Relaxed structures: C2/m NbAs2(001) on I4/m Nb21S8(110)

5 cells of NbAs2(001) on 2 of Nb21S8(110), with [1-30] along [001]; the film is strained by +3.8% and −3.5% in the plane and +0.2% along its normal. The learned potential PET-MAD placed the film on the substrate, for up to three pairs of terminations. DFT then relaxed up to 6 Å on each side of the interface, with the rest of the substrate held and the rest of the film rigid, and the same atoms of each slab alone.

The interface (40 As, 62 Nb and 16 S atoms), relaxed in r2SCAN+rVV10:
118
Lattice="-6.7184 0 0 1.6796 -11.8796 0 0 0 38.4" pbc="T T F"
S -5.037 -1.007 6.984
S -1.678 -1.007 6.984
Nb -3.358 -4.745 7.39
Nb 0.001 -4.745 7.39
Nb -5.034 -11.038 7.543
Nb -1.675 -11.038 7.543
S -5.041 -6.574 7.791
S -1.681 -6.574 7.791
S -3.358 -9.427 8.467
S 0.001 -9.427 8.467
Nb -3.355 -2.261 8.466
Nb 0.004 -2.261 8.466
Nb -3.355 -11.869 9.41
Nb 0.004 -11.869 9.41
Nb -5.039 -4.656 9.462
Nb -1.68 -4.656 9.462
Nb -3.361 -7.243 9.596
Nb -0.002 -7.243 9.596
Nb -5.04 -9.685 10.433
Nb -1.68 -9.685 10.433
S -5.037 -2.374 10.36
S -1.678 -2.374 10.36
S -3.359 -5.045 11.372
S 0 -5.045 11.372
Nb -3.357 -1.013 11.704
Nb 0.002 -1.013 11.704
S -3.359 -10.989 11.849
S 0.001 -10.989 11.849
Nb -5.038 -6.787 11.876
Nb -1.678 -6.787 11.876
Nb -5.039 -3.526 12.561
Nb -1.68 -3.526 12.561
Nb -3.366 -8.802 12.944
Nb 0.007 -8.808 12.955
Nb -3.365 -5.568 13.899
Nb -0.009 -5.565 13.911
Nb -5.007 -0.06 14.106
Nb -1.678 -0.036 14.122
S -5.028 -10.049 14.44
S -1.669 -10.038 14.416
Nb -3.395 -2.305 14.592
Nb 0.022 -2.324 14.613
Nb -1.669 -7.487 15.04
Nb -5.044 -7.474 15.054
Nb -5.12 -4.369 15.808
Nb -1.676 -4.385 15.809
Nb -3.337 -9.431 16.132
Nb 0.001 -9.457 16.163
S -1.657 -1.704 16.245
S -5.092 -1.736 16.441
Nb -4.934 -11.731 16.697
Nb -1.586 -11.786 17.031
Nb -3.37 -6.36 17.096
Nb 0.038 -6.356 17.09
Nb -3.434 -3.153 17.556
Nb -0.127 -2.958 17.914
Nb -1.508 -8.473 18.332
Nb -4.916 -8.249 18.363
As -1.712 -5.143 18.537
As 0.314 -10.567 18.567
As -3.301 -10.469 18.567
As -5.052 -4.842 18.648
As -2.391 -1.672 19.105
Nb -4.472 -2.595 20.528
Nb -2.575 -7.175 20.566
Nb -0.141 -4.989 20.561
Nb -4.841 -9.783 20.675
Nb -0.491 -11.842 20.787
As -0.301 -2.309 21.05
As -5.134 -7.057 21.052
As -3.092 -11.829 21.207
As -0.814 -9.222 21.179
As -2.807 -4.554 21.291
As -3.294 -8.857 22.633
As -0.962 -6.494 22.634
As -5.297 -4.146 22.608
As -2.989 -1.758 22.688
As 1.063 -11.245 22.771
Nb 0.819 -8.556 23.228
Nb -3.55 -6.233 23.232
Nb -1.18 -3.821 23.228
Nb -1.572 -10.943 23.267
Nb -5.548 -1.478 23.258
As -3.32 -11.516 25.14
As -0.968 -9.14 25.14
As -5.335 -6.765 25.14
As -2.984 -4.389 25.14
As -0.632 -2.013 25.14
As -4.893 -9.646 25.502
As -2.542 -7.27 25.502
As -0.19 -4.894 25.502
As -4.557 -2.518 25.502
As -2.206 -0.143 25.502
Nb 0.04 -10.22 27.383
Nb -4.327 -7.844 27.383
Nb -1.976 -5.468 27.383
Nb 0.376 -3.092 27.383
Nb -3.991 -0.716 27.383
As -2.563 -9.898 27.95
As -0.211 -7.523 27.95
As -4.578 -5.147 27.95
As -2.227 -2.771 27.95
As -6.594 -0.395 27.95
As -0.82 -11.723 29.544
As -5.187 -9.348 29.544
As -2.836 -6.972 29.544
As -0.484 -4.596 29.544
As -4.851 -2.22 29.544
Nb -3.435 -11.437 30.032
Nb -1.083 -9.061 30.032
Nb -5.45 -6.685 30.032
Nb -3.099 -4.309 30.032
Nb -0.747 -1.933 30.032
As 1.043 -11.652 31.492
As -3.324 -9.277 31.492
As -0.973 -6.901 31.492
As -5.34 -4.525 31.492
As -2.988 -2.149 31.492

The slab of I4/m Nb21S8(110) alone (42 Nb and 16 S atoms), relaxed in r2SCAN+rVV10:
58
Lattice="-6.7184 0 0 1.6796 -11.8796 0 0 0 25.6" pbc="T T F"
S -5.037 -1.007 7.254
S -1.678 -1.007 7.254
Nb -3.358 -4.745 7.66
Nb 0.001 -4.745 7.66
Nb -5.034 -11.038 7.812
Nb -1.675 -11.038 7.812
S -5.041 -6.574 8.06
S -1.681 -6.574 8.06
S -3.358 -9.427 8.737
S 0.001 -9.427 8.737
Nb -3.355 -2.261 8.736
Nb 0.004 -2.261 8.736
Nb -3.355 -11.869 9.68
Nb 0.004 -11.869 9.68
Nb -5.039 -4.656 9.731
Nb -1.68 -4.656 9.731
Nb -3.361 -7.243 9.866
Nb -0.002 -7.243 9.866
S -5.037 -2.374 10.629
S -1.678 -2.374 10.629
Nb -5.04 -9.685 10.703
Nb -1.68 -9.685 10.703
S -3.359 -5.045 11.642
S 0 -5.045 11.642
Nb -3.357 -1.013 11.974
Nb 0.002 -1.013 11.974
S -3.359 -10.989 12.118
S 0.001 -10.989 12.118
Nb -5.038 -6.787 12.145
Nb -1.678 -6.787 12.145
Nb -5.039 -3.526 12.83
Nb -1.68 -3.526 12.83
Nb -3.354 -8.823 13.237
Nb 0.002 -8.822 13.255
Nb -3.349 -5.567 14.178
Nb -0.003 -5.573 14.184
Nb -5.033 -0.103 14.386
Nb -1.676 -0.108 14.398
S -5.042 -10.089 14.78
S -1.673 -10.085 14.782
Nb -3.35 -2.337 14.908
Nb 0.001 -2.334 14.909
Nb -5.039 -7.504 15.299
Nb -1.677 -7.493 15.294
Nb -1.677 -4.352 16.077
Nb -5.038 -4.335 16.085
Nb -3.357 -9.379 16.516
Nb 0 -9.417 16.563
S -1.676 -1.67 16.667
Nb -4.957 -11.837 16.871
Nb -1.753 -11.84 16.874
Nb -3.341 -6.279 17.306
Nb -0.022 -6.285 17.317
Nb -3.475 -2.963 17.724
Nb 0.12 -2.964 17.727
Nb -5.037 -8.156 18.312
Nb -1.686 -8.156 18.328
S -5.035 -1.127 18.363

The strained slab of C2/m NbAs2(001) alone (40 As and 20 Nb atoms), relaxed in r2SCAN+rVV10:
60
Lattice="-6.7184 0 0 1.6796 -11.8796 0 0 0 25.92" pbc="T T F"
As -2.911 -1.546 6.56
As -5.156 -4.286 6.709
As -2.154 -5.479 6.924
As -2.482 -9.371 7.085
As -6.524 -0.031 7.123
Nb -0.122 -4.802 8.423
Nb -4.6 -2.409 8.355
Nb -2.139 -0.2 8.45
Nb -4.768 -9.691 8.54
Nb -2.484 -7.318 8.612
As -0.676 -9.44 8.913
As -5.098 -6.952 8.972
As -3.099 -11.7 9.106
As -2.854 -4.402 9.108
As -0.42 -2.172 9.085
As -5.338 -4.058 10.525
As -2.985 -1.72 10.507
As 1.067 -11.197 10.594
As -3.361 -8.847 10.65
As -0.943 -6.426 10.554
Nb -1.531 -10.891 11.148
Nb 0.797 -8.489 11.136
Nb -3.567 -6.146 11.104
Nb -1.19 -3.788 11.142
Nb -5.572 -1.418 11.149
As -3.322 -11.463 13.021
As -0.97 -9.087 13.021
As -5.337 -6.711 13.021
As -2.986 -4.335 13.021
As -0.634 -1.96 13.021
As -4.895 -9.593 13.383
As -2.544 -7.217 13.383
As -0.192 -4.841 13.383
As -4.559 -2.465 13.383
As -2.208 -0.089 13.383
Nb 0.038 -10.166 15.265
Nb -4.329 -7.79 15.265
Nb -1.978 -5.415 15.265
Nb 0.374 -3.039 15.265
Nb -3.993 -0.663 15.265
As -2.565 -9.845 15.832
As -0.213 -7.469 15.832
As -4.58 -5.093 15.832
As -2.229 -2.717 15.832
As -6.596 -0.342 15.832
As -0.822 -11.67 17.425
As -5.189 -9.294 17.425
As -2.838 -6.918 17.425
As -0.486 -4.542 17.425
As -4.853 -2.167 17.425
Nb -3.437 -11.384 17.914
Nb -1.085 -9.008 17.914
Nb -5.452 -6.632 17.914
Nb -3.101 -4.256 17.914
Nb -0.749 -1.88 17.914
As 1.041 -11.599 19.373
As -3.326 -9.223 19.373
As -0.975 -6.847 19.373
As -5.342 -4.471 19.373
As -2.99 -2.096 19.373

The interface (40 As, 62 Nb and 16 S atoms), relaxed in r2SCAN+rVV10:
118
Lattice="-6.7184 0 0 1.6796 -11.8796 0 0 0 38.4" pbc="T T F"
S -5.037 -1.007 7.306
S -1.678 -1.007 7.306
Nb -3.358 -4.745 7.712
Nb 0.001 -4.745 7.712
Nb -5.034 -11.038 7.865
Nb -1.675 -11.038 7.865
S -5.041 -6.574 8.113
S -1.681 -6.574 8.113
S -3.358 -9.427 8.79
S 0.001 -9.427 8.79
Nb -3.355 -2.261 8.788
Nb 0.004 -2.261 8.788
Nb -3.355 -11.869 9.732
Nb 0.004 -11.869 9.732
Nb -5.039 -4.656 9.784
Nb -1.68 -4.656 9.784
Nb -3.361 -7.243 9.918
Nb -0.002 -7.243 9.918
S -5.037 -2.374 10.682
S -1.678 -2.374 10.682
Nb -5.04 -9.685 10.755
Nb -1.68 -9.685 10.755
S -3.359 -5.045 11.694
S 0 -5.045 11.694
Nb -3.357 -1.013 12.027
Nb 0.002 -1.013 12.027
S -3.359 -10.989 12.171
S 0.001 -10.989 12.171
Nb -5.038 -6.787 12.198
Nb -1.678 -6.787 12.198
Nb -5.039 -3.526 12.883
Nb -1.68 -3.526 12.883
Nb -3.361 -8.802 13.277
Nb 0.004 -8.804 13.278
Nb -3.367 -5.576 14.226
Nb 0.005 -5.573 14.219
Nb -1.679 -0.041 14.44
Nb -5.034 -0.042 14.455
S -1.681 -10.049 14.73
S -5.029 -10.056 14.755
Nb -3.375 -2.299 14.931
Nb 0.019 -2.299 14.929
Nb -5.032 -7.518 15.385
Nb -1.683 -7.513 15.382
Nb -1.707 -4.336 16.021
Nb -5.036 -4.366 16.129
Nb -3.334 -9.553 16.509
Nb -0.006 -9.542 16.474
S -1.691 -1.692 16.645
S -5.015 -1.668 16.668
Nb -5.033 -11.73 17.282
Nb -1.643 -11.767 17.406
Nb -0.005 -6.384 17.358
Nb -3.379 -6.436 17.452
Nb 0.022 -3.011 17.944
Nb -3.415 -2.998 18.064
Nb -4.999 -8.6 18.6
Nb -1.675 -8.602 18.581
As -1.693 -4.896 18.586
As -5.051 -5.054 18.945
As -3.35 -10.627 19.128
As 0.062 -10.499 19.118
As -0.258 -0.99 19.63
As -2.832 -1.06 19.799
As 0.033 -7.275 19.908
As -5.246 -2.775 20.138
As -3.349 -7.357 20.179
As -1.539 -4.524 20.897
Nb -3.747 -9.464 21.787
Nb -5.84 -4.695 21.924
Nb -3.427 -2.454 21.901
Nb -1.182 -0.013 21.851
Nb -1.448 -6.985 21.959
As -1.237 -9.776 22.479
As -5.27 -0.224 22.464
As -5.561 -7.438 22.62
As -3.312 -5.052 22.623
As -0.833 -2.594 22.631
As 1.346 -10.21 23.862
As -2.713 -0.724 23.935
As -3.046 -7.883 23.966
As -0.668 -5.443 24.046
As -5.053 -3.075 23.975
Nb -2.816 -10.515 24.601
Nb -0.464 -8.139 24.601
Nb -4.831 -5.763 24.601
Nb -2.48 -3.387 24.601
Nb -0.128 -1.011 24.601
As -1.043 -9.943 26.487
As -5.409 -7.567 26.487
As -3.058 -5.191 26.487
As -0.707 -2.815 26.487
As -5.074 -0.439 26.487
As 0.597 -11.816 26.871
As -3.77 -9.44 26.871
As -1.419 -7.064 26.871
As -5.786 -4.688 26.871
As -3.434 -2.312 26.871
Nb -4.401 -11.21 28.819
Nb -2.05 -8.834 28.819
Nb 0.302 -6.458 28.819
Nb -4.065 -4.082 28.819
Nb -1.714 -1.706 28.819
As -1.751 -11.584 28.967
As 0.6 -9.208 28.967
As -3.767 -6.832 28.967
As -1.416 -4.456 28.967
As -5.782 -2.08 28.967
Nb -0.392 -10.567 30.86
Nb -4.759 -8.191 30.86
Nb -2.408 -5.815 30.86
Nb -0.056 -3.439 30.86
Nb -4.423 -1.063 30.86
As -3.072 -10.175 31.181
As -0.721 -7.8 31.181
As -5.088 -5.424 31.181
As -2.736 -3.048 31.181
As -0.385 -0.672 31.181

The strained slab of C2/m NbAs2(001) alone (40 As and 20 Nb atoms), relaxed in r2SCAN+rVV10:
60
Lattice="-6.7184 0 0 1.6796 -11.8796 0 0 0 25.6" pbc="T T F"
As -3.243 -10.006 6.947
As -0.892 -7.63 6.947
As -5.259 -5.254 6.947
As -2.908 -2.879 6.947
As -0.556 -0.502 6.947
As 1.077 -9.974 7.476
As -3.29 -7.598 7.476
As -0.938 -5.222 7.476
As -5.306 -2.846 7.476
As -2.954 -0.47 7.476
Nb 0.532 -11.795 9.418
Nb -3.835 -9.419 9.418
Nb -1.484 -7.043 9.418
Nb -5.851 -4.668 9.418
Nb -3.5 -2.292 9.418
As -1.243 -9.742 9.975
As -5.61 -7.366 9.975
As -3.258 -4.99 9.975
As -0.907 -2.614 9.975
As -5.274 -0.238 9.975
As 1.327 -10.202 11.497
As -3.04 -7.826 11.497
As -0.688 -5.45 11.497
As -5.055 -3.074 11.497
As -2.704 -0.698 11.497
Nb -2.808 -10.507 12.059
Nb -0.457 -8.131 12.059
Nb -4.824 -5.755 12.059
Nb -2.473 -3.379 12.059
Nb -0.121 -1.003 12.059
As -1.035 -9.935 13.945
As -5.402 -7.559 13.945
As -3.051 -5.183 13.945
As -0.699 -2.807 13.945
As -5.066 -0.431 13.945
As 0.604 -11.808 14.329
As -3.763 -9.432 14.329
As -1.412 -7.056 14.329
As -5.778 -4.681 14.329
As -3.427 -2.305 14.329
Nb -4.394 -11.202 16.276
Nb -2.042 -8.826 16.276
Nb 0.309 -6.45 16.276
Nb -4.058 -4.074 16.276
Nb -1.706 -1.698 16.276
As -1.744 -11.576 16.424
As 0.607 -9.2 16.424
As -3.76 -6.824 16.424
As -1.408 -4.448 16.424
As -5.775 -2.072 16.424
Nb -0.385 -10.559 18.317
Nb -4.752 -8.183 18.317
Nb -2.4 -5.807 18.317
Nb -0.049 -3.431 18.317
Nb -4.416 -1.055 18.317
As -3.065 -10.168 18.638
As -0.714 -7.792 18.638
As -5.081 -5.416 18.638
As -2.729 -3.04 18.638
As -0.378 -0.664 18.638

The interface (40 As, 62 Nb and 16 S atoms), relaxed in r2SCAN+rVV10:
118
Lattice="-6.7184 0 0 1.6796 -11.8796 0 0 0 38.4" pbc="T T F"
S -5.037 -1.007 7.079
S -1.678 -1.007 7.079
Nb -3.358 -4.745 7.484
Nb 0.001 -4.745 7.484
Nb -5.034 -11.038 7.637
Nb -1.675 -11.038 7.637
S -5.041 -6.574 7.885
S -1.681 -6.574 7.885
S -3.358 -9.427 8.562
S 0.001 -9.427 8.562
Nb -3.355 -2.261 8.56
Nb 0.004 -2.261 8.56
Nb -3.355 -11.869 9.504
Nb 0.004 -11.869 9.504
Nb -5.039 -4.656 9.556
Nb -1.68 -4.656 9.556
Nb -3.361 -7.243 9.691
Nb -0.002 -7.243 9.691
Nb -5.04 -9.685 10.527
Nb -1.68 -9.685 10.527
S -5.037 -2.374 10.454
S -1.678 -2.374 10.454
S -3.359 -5.045 11.466
S 0 -5.045 11.466
Nb -3.357 -1.013 11.799
Nb 0.002 -1.013 11.799
S -3.359 -10.989 11.943
S 0.001 -10.989 11.943
Nb -5.038 -6.787 11.97
Nb -1.678 -6.787 11.97
Nb -5.039 -3.526 12.655
Nb -1.68 -3.526 12.655
Nb -3.351 -8.805 13.038
Nb 0.007 -8.807 13.045
Nb -3.377 -5.576 14
Nb 0.012 -5.584 14.008
Nb -5.038 -0.077 14.214
Nb -1.684 -0.086 14.214
S -5.015 -10.063 14.49
S -1.68 -10.058 14.507
Nb -3.394 -2.329 14.7
Nb -0.03 -2.338 14.714
Nb -1.675 -7.491 15.133
Nb -5.026 -7.531 15.164
Nb -5.08 -4.414 15.941
Nb -1.702 -4.372 15.864
Nb 0.05 -9.626 16.243
Nb -3.361 -9.575 16.286
S -5.106 -1.67 16.436
S -1.701 -1.73 16.466
Nb -1.695 -11.753 16.994
Nb 1.637 -11.787 17.136
Nb 0.064 -6.401 17.231
Nb -3.399 -6.331 17.164
Nb -3.468 -3.074 17.709
Nb -0.015 -3.046 17.83
Nb -1.659 -8.481 18.046
Nb -4.962 -8.519 18.422
As -1.61 -4.945 18.561
As 0.059 -10.441 18.971
As -3.132 -0.835 19.409
Nb -4.985 -5.397 19.647
Nb -2.742 -10.344 19.727
As -3.142 -7.319 19.863
As -5.25 -2.744 19.874
Nb -0.324 -0.801 19.876
Nb -2.43 -3.18 20.196
Nb -0.359 -8.113 20.25
As -4.39 -11.073 21.608
As 0.231 -6.125 21.621
As -4.054 -4.086 21.939
As -2.079 -8.895 21.955
Nb -4.636 -8.398 22.035
As -1.658 -1.519 21.988
Nb -0.279 -10.745 22.134
Nb -4.303 -1.254 22.077
Nb -2.324 -6.059 22.15
Nb 0.057 -3.569 22.172
As -2.034 -11.382 24.007
As 0.365 -8.99 24.006
As -4.067 -6.659 23.996
As -1.683 -4.257 24.035
As -6.019 -1.839 24.033
As 0.715 -11.855 24.411
As -3.652 -9.479 24.411
As -1.301 -7.104 24.411
As -5.668 -4.728 24.411
As -3.316 -2.352 24.411
Nb 1.295 -10.055 26.297
Nb -3.072 -7.679 26.297
Nb -0.721 -5.303 26.297
Nb -5.088 -2.927 26.297
Nb -2.736 -0.551 26.297
As -1.305 -9.737 26.847
As -5.672 -7.361 26.847
As -3.321 -4.986 26.847
As -0.97 -2.61 26.847
As -5.336 -0.234 26.847
As 0.444 -11.583 28.428
As -3.923 -9.207 28.428
As -1.571 -6.831 28.428
As -5.938 -4.455 28.428
As -3.587 -2.079 28.428
Nb -2.147 -11.275 28.924
Nb 0.205 -8.899 28.924
Nb -4.162 -6.523 28.924
Nb -1.811 -4.147 28.924
Nb -6.178 -1.771 28.924
As -1.527 -9.52 30.964
As 0.825 -7.144 30.964
As -3.542 -4.768 30.964
As -1.191 -2.392 30.964
As -5.558 -0.016 30.964
As 0.858 -9.555 31.397
As -3.509 -7.179 31.397
As -1.157 -4.803 31.397
As -5.524 -2.427 31.397
As -3.173 -0.051 31.397

The strained slab of C2/m NbAs2(001) alone (40 As and 20 Nb atoms), relaxed in r2SCAN+rVV10:
60
Lattice="-6.7184 0 0 1.6796 -11.8796 0 0 0 25.6" pbc="T T F"
As -0.155 -10.764 6.843
As -4.522 -8.386 6.843
As -2.168 -6.009 6.843
As 0.178 -3.638 6.843
As -4.183 -1.254 6.842
Nb -2.684 -10.551 7.436
Nb -0.333 -8.177 7.437
Nb -4.698 -5.8 7.438
Nb -2.349 -3.423 7.436
Nb 0.004 -1.049 7.438
As -4.441 -11.129 9.122
As -2.089 -8.753 9.124
As 0.262 -6.377 9.123
As -4.105 -4.001 9.123
As -1.753 -1.626 9.123
Nb -0.323 -10.783 9.497
Nb -4.69 -8.407 9.497
Nb -2.338 -6.031 9.497
Nb 0.013 -3.655 9.497
Nb -4.354 -1.279 9.497
As -2.067 -11.416 11.401
As 0.285 -9.04 11.401
As -4.082 -6.664 11.401
As -1.731 -4.288 11.401
As -6.098 -1.913 11.401
As -3.674 -9.536 11.781
As -1.322 -7.16 11.781
As -5.689 -4.784 11.781
As -3.338 -2.408 11.781
As -0.986 -0.032 11.781
Nb 1.273 -10.111 13.667
Nb -3.094 -7.736 13.667
Nb -0.742 -5.36 13.667
Nb -5.109 -2.984 13.667
Nb -2.758 -0.608 13.667
As -1.327 -9.794 14.216
As 1.024 -7.418 14.216
As -3.343 -5.042 14.216
As -0.991 -2.666 14.216
As -5.358 -0.29 14.216
As 0.423 -11.639 15.798
As -3.944 -9.263 15.798
As -1.593 -6.887 15.798
As -5.96 -4.511 15.798
As -3.608 -2.135 15.798
Nb -2.169 -11.331 16.294
Nb 0.183 -8.955 16.294
Nb -4.184 -6.579 16.294
Nb -1.833 -4.203 16.294
Nb -6.2 -1.827 16.294
As -1.549 -9.576 18.334
As 0.803 -7.2 18.334
As -3.564 -4.824 18.334
As -1.213 -2.448 18.334
As -5.58 -0.072 18.334
As 0.836 -9.611 18.767
As -3.53 -7.235 18.767
As -1.179 -4.859 18.767
As -5.546 -2.484 18.767
As -3.195 -0.107 18.767
